Relaxed structures: Fm-3m NbC(100) on F-43m AlSb(100)

4 cells of NbC(100) on 2 of AlSb(100), with [01-1] along [001]; the film is strained by −2.6% and −2.6% in the plane and +0.8% along its normal. The learned potential PET-MAD placed the film on the substrate, for up to three pairs of terminations. DFT then relaxed up to 6 Å on each side of the interface, with the rest of the substrate held and the rest of the film rigid, and the same atoms of each slab alone.

The interface (16 Al, 24 C, 24 Nb and 16 Sb atoms), relaxed in r2SCAN+rVV10:
80
Lattice="4.3594 4.3594 0 -4.3594 4.3594 0 0 0 50.4" pbc="T T F"
Sb -1.899 4.371 7.187
Sb 1.915 4.372 7.181
Al 0.007 0.039 7.92
Al -2.176 2.189 8.768
Al -2.163 6.553 8.767
Sb 0.01 2.143 10.359
Sb 0.01 6.577 10.365
Al 0 0 11.897
Al 0 4.359 11.897
Sb -2.18 4.359 13.439
Sb 2.18 4.359 13.439
Al -2.18 2.18 14.98
Al 2.18 2.18 14.98
Sb 0 2.18 16.521
Sb 0 6.539 16.521
Al 0 0 18.062
Al 0 4.359 18.062
Sb -2.18 4.359 19.604
Sb 2.18 4.359 19.604
Al -2.18 2.18 21.145
Al 2.18 2.18 21.145
Sb 0 2.18 22.686
Sb 0 6.539 22.686
Al 0 0 24.228
Al 0 4.359 24.228
Sb -2.167 4.359 25.764
Sb 2.167 4.359 25.764
Al -2.179 2.179 27.319
Al 2.18 2.179 27.319
Sb 0 1.879 28.846
Sb 0 6.832 28.847
Al 0 4.355 29.683
C 0 4.356 31.702
C -2.179 6.535 31.767
C 2.18 6.535 31.767
C 0 8.715 31.787
Nb 0 2.129 31.87
Nb -2.187 4.356 31.934
Nb 2.188 4.356 31.934
Nb 0 6.583 31.87
C 0 2.178 34.049
C -2.174 4.356 34.024
Nb 0.001 4.356 34.04
C 2.175 4.356 34.024
C 0 6.534 34.049
Nb -2.179 6.535 34.077
Nb 2.18 6.535 34.077
Nb 0.001 8.716 34.095
Nb 0 2.176 36.267
Nb -2.185 4.356 36.282
C 0 4.356 36.321
Nb 2.186 4.356 36.282
C -2.179 6.535 36.341
Nb 0 6.534 36.267
C 2.18 6.535 36.341
C 0 8.715 36.346
C 0.001 2.176 38.573
C -2.179 4.356 38.573
Nb 0.001 4.356 38.573
C 2.18 4.356 38.573
Nb -2.179 6.535 38.573
C 0.001 6.535 38.573
Nb 2.18 6.535 38.573
Nb 0.001 8.715 38.573
Nb -0.003 2.176 40.78
Nb -2.183 4.356 40.78
C -0.003 4.355 40.842
Nb 2.177 4.356 40.78
C -2.183 6.535 40.842
Nb -0.003 6.535 40.78
C 2.177 6.535 40.842
C -0.003 8.715 40.842
Nb -0.001 4.357 42.932
Nb -2.18 6.537 42.932
Nb 2.179 6.537 42.932
Nb -0.001 8.717 42.932
C 0 2.176 43.174
C -2.18 4.356 43.174
C 2.18 4.356 43.174
C 0 6.536 43.174

The strained slab of Fm-3m NbC(100) alone (24 C and 24 Nb atoms), relaxed in r2SCAN+rVV10:
48
Lattice="4.3594 4.3594 0 -4.3594 4.3594 0 0 0 25.6" pbc="T T F"
C 0.004 4.352 7.088
C -2.176 6.531 7.088
C 2.183 6.531 7.088
C 0.004 8.711 7.088
Nb 0.004 2.172 7.299
Nb -2.176 4.352 7.299
Nb 2.183 4.352 7.299
Nb 0.004 6.532 7.299
C 0.004 2.172 9.389
C -2.176 4.352 9.389
C 2.183 4.352 9.389
C 0.004 6.531 9.389
Nb 0.004 4.352 9.463
Nb -2.176 6.531 9.463
Nb 2.184 6.531 9.463
Nb 0.004 8.711 9.463
Nb 0.004 2.172 11.638
Nb -2.176 4.351 11.638
Nb 2.183 4.351 11.638
Nb 0.004 6.531 11.638
C 0.004 4.351 11.704
C -2.176 6.531 11.704
C 2.184 6.531 11.704
C 0.004 8.711 11.704
C 0.004 2.172 13.94
C -2.176 4.351 13.94
Nb 0.004 4.351 13.94
C 2.184 4.351 13.94
Nb -2.176 6.531 13.94
C 0.004 6.531 13.94
Nb 2.184 6.531 13.94
Nb 0.004 8.711 13.94
Nb 0.001 2.172 16.146
Nb -2.179 4.352 16.146
Nb 2.18 4.352 16.146
Nb 0 6.531 16.146
C 0.001 4.351 16.208
C -2.179 6.531 16.208
C 2.18 6.531 16.208
C 0.001 8.711 16.208
Nb 0.003 4.353 18.298
Nb -2.177 6.533 18.298
Nb 2.182 6.533 18.298
Nb 0.003 8.713 18.298
C 0.003 2.172 18.54
C -2.176 4.352 18.54
C 2.183 4.352 18.54
C 0.003 6.532 18.54

The interface (16 Al, 24 C, 24 Nb and 16 Sb atoms), relaxed in r2SCAN+rVV10:
80
Lattice="4.3594 4.3594 0 -4.3594 4.3594 0 0 0 51.2" pbc="T T F"
Sb 2.084 4.363 6.868
Al 2.192 2.814 8.882
Al 2.196 5.917 8.876
Sb 0.013 2.181 10.278
Sb 0.017 6.556 10.271
Al -4.339 4.366 11.834
Al -0.022 4.369 11.822
Sb -2.18 4.359 13.362
Sb 2.18 4.359 13.362
Al -2.18 2.18 14.904
Al 2.18 2.18 14.904
Sb 0 2.18 16.445
Sb 0 6.539 16.445
Al 0 0 17.986
Al 0 4.359 17.986
Sb -2.18 4.359 19.527
Sb 2.18 4.359 19.527
Al -2.18 2.18 21.069
Al 2.18 2.18 21.069
Sb 0 2.18 22.61
Sb 0 6.539 22.61
Al 0 0 24.151
Al 0 4.359 24.151
Sb -2.18 4.359 25.693
Sb 2.18 4.359 25.693
Al -2.191 6.498 27.249
Al 2.133 6.576 27.232
Sb -0.026 2.382 28.773
Sb -0.001 6.348 28.832
Al 3.647 4.347 29.873
Al 1.099 4.296 30.568
Sb -2.573 4.776 30.832
C 1.349 4.38 32.683
C -0.809 2.198 32.945
C -2.985 4.37 33.028
C -0.792 6.571 32.959
Nb 1.381 2.217 33.097
Nb -0.783 4.365 33.122
Nb 3.535 4.387 33.061
Nb 1.37 6.554 33.12
C 1.375 2.201 35.24
C -0.806 4.384 35.241
C 3.55 4.385 35.221
C 1.375 6.562 35.216
Nb -0.79 2.197 35.28
Nb -2.988 4.389 35.267
Nb 1.378 4.378 35.276
Nb -0.824 6.571 35.273
C -0.809 2.2 37.535
Nb 1.371 2.196 37.48
C -2.988 4.38 37.525
Nb -0.813 4.381 37.472
C 1.374 4.38 37.512
Nb 3.554 4.381 37.468
C -0.805 6.561 37.532
Nb 1.372 6.561 37.468
Nb -0.808 2.201 39.767
C 1.371 2.201 39.767
Nb -2.988 4.381 39.767
C -0.808 4.381 39.767
Nb 1.371 4.381 39.767
C 3.551 4.381 39.767
Nb -0.808 6.561 39.767
C 1.371 6.561 39.767
C -0.812 2.201 42.035
Nb 1.368 2.201 41.973
C -2.991 4.381 42.035
Nb -0.812 4.381 41.973
C 1.368 4.381 42.035
Nb 3.548 4.381 41.973
C -0.812 6.561 42.035
Nb 1.368 6.561 41.973
Nb -0.81 2.203 44.125
Nb -2.989 4.383 44.125
Nb 1.37 4.383 44.125
Nb -0.81 6.562 44.125
C 1.371 2.202 44.367
C -0.809 4.381 44.367
C 3.551 4.381 44.367
C 1.371 6.561 44.367
